Relaxed crystal structures

Rb2NaMnO4 (P21/m), relaxed in PBE:
{"group": "P2_1/m", "cell": {"a": 6.058, "b": 6.073, "c": 7.951, "beta": 92.84}, "sites": [["Rb", "2e", 0.1178, 0.25, 0.1731], ["Rb", "2e", 0.696, 0.25, 0.4835], ["Na", "2e", 0.6165, 0.25, 0.9656], ["Mn", "2e", 0.195, 0.25, 0.7452], ["O", "2e", 0.2045, 0.25, 0.5323], ["O", "2e", 0.9285, 0.25, 0.8069], ["O", "4f", 0.329, 0.024, 0.8294]]}

Mn3O4 (I41/amd), relaxed in PBE:
{"group": "I4_1/amd", "origin": 2, "cell": {"a": 5.754, "c": 9.57}, "sites": [["Mn", "4a", 0, 0.75, 0.125], ["Mn", "8d", 0, 0, 0.5], ["O", "16h", 0, 0.474, 0.2546]]}

Mn2O3 (R-3), relaxed in PBE:
{"group": "R-3", "cell": {"a": 4.982, "c": 14.116}, "sites": [["Mn", "6c", 0, 0, 0.3625], ["Mn", "6c", 0, 0, 0.1593], ["O", "18f", 0.32, 0.0255, 0.2437]]}

MnO2 (Fd-3m), relaxed in PBE:
{"group": "Fd-3m", "origin": 2, "cell": {"a": 8.092}, "sites": [["Mn", "16d", 0.5, 0.5, 0.5], ["O", "32e", 0.2643, 0.2643, 0.2643]]}

MnO2 (P-3m1), relaxed in PBE:
{"group": "P-3m1", "cell": {"a": 5.56, "c": 4.223}, "sites": [["Mn", "3e", 0.5, 0, 0], ["Mn", "1b", 0, 0, 0.5], ["O", "6i", 0.1676, 0.8324, 0.2487], ["O", "2d", "1/3", "2/3", 0.7769]]}

MnO2 (C2/m), relaxed in PBE:
{"group": "C2/m", "cell": {"a": 13.691, "b": 2.871, "c": 4.523, "beta": 92.22}, "sites": [["Mn", "2a", 0, 0, 0], ["Mn", "4i", 0.6582, 0, 0.5194], ["O", "4i", 0.0989, 0, 0.3075], ["O", "4i", 0.5624, 0, 0.8108], ["O", "4i", 0.2274, 0, 0.7096]]}

Mn7O12 (P-1), relaxed in PBE:
{"group": "P-1", "cell": {"a": 5.703, "b": 7.51, "c": 6.445, "alpha": 104.37, "beta": 124.72, "gamma": 101.12}, "sites": [["Mn", "1d", 0.5, 0, 0], ["Mn", "2i", 0.3288, 0.3252, 0.0047], ["Mn", "2i", 0.8499, 0.3362, 0.0194], ["Mn", "2i", 0.3022, 0.1367, 0.4266], ["O", "2i", 0.2206, 0.3048, 0.2263], ["O", "2i", 0.4122, 0.9475, 0.236], ["O", "2i", 0.8638, 0.9523, 0.2067], ["O", "2i", 0.707, 0.2861, 0.2118], ["O", "2i", 0.5386, 0.6258, 0.2053], ["O", "2i", 0.041, 0.6268, 0.2044]]}

Mn5O8 (F-43m), relaxed in PBE:
{"group": "F-43m", "cell": {"a": 8.211}, "sites": [["Mn", "4a", 0, 0, 0], ["Mn", "16e", 0.3784, 0.3784, 0.3784], ["O", "16e", 0.1385, 0.1385, 0.1385], ["O", "16e", 0.6095, 0.6095, 0.6095]]}

NaMn2O4 (R3m), relaxed in PBE:
{"group": "R3m", "cell": {"a": 5.762, "c": 17.377}, "sites": [["Mn", "9b", 0.4983, 0.5017, 0], ["Mn", "3a", 0, 0, 0.0097], ["Na", "3a", 0, 0, 0.8478], ["Na", "3a", 0, 0, 0.5018], ["O", "9b", 0.1736, 0.8264, 0.0609], ["O", "9b", 0.8317, 0.1683, 0.9426], ["O", "3a", 0, 0, 0.2767], ["O", "3a", 0, 0, 0.7225]]}

MnO2 (C2/m), relaxed in PBE:
{"group": "C2/m", "cell": {"a": 4.845, "b": 13.523, "c": 4.338, "beta": 90.22}, "sites": [["Mn", "2a", 0, 0, 0], ["Mn", "4g", 0, 0.3899, 0], ["Mn", "4h", 0, 0.1943, 0.5], ["O", "4i", 0.3356, 0, 0.212], ["O", "8j", 0.8301, 0.1002, 0.2379], ["O", "8j", 0.3278, 0.203, 0.2673]]}

MnO2 (P2/m), relaxed in PBE:
{"group": "P2/m", "cell": {"a": 4.737, "b": 8.354, "c": 4.279, "beta": 90.31}, "sites": [["Mn", "1a", 0, 0, 0], ["Mn", "2j", 0.5, 0.1755, 0], ["Mn", "1e", 0.5, 0.5, 0], ["Mn", "2k", 0, 0.3279, 0.5], ["O", "2m", 0.3372, 0, 0.2178], ["O", "4o", 0.8332, 0.1647, 0.2496], ["O", "4o", 0.332, 0.3354, 0.2362], ["O", "2n", 0.8346, 0.5, 0.2751]]}

Mn7O12 (C2/m), relaxed in PBE:
{"group": "C2/m", "cell": {"a": 10.016, "b": 8.587, "c": 4.94, "beta": 99.97}, "sites": [["Mn", "4g", 0, 0.324, 0], ["Mn", "4h", 0, 0.1626, 0.5], ["Mn", "2d", 0, 0.5, 0.5], ["Mn", "4i", 0.1902, 0, 0.0707], ["O", "4i", 0.1069, 0, 0.3979], ["O", "8j", 0.1051, 0.1782, 0.862], ["O", "8j", 0.0976, 0.3335, 0.3657], ["O", "4i", 0.6041, 0, 0.868]]}
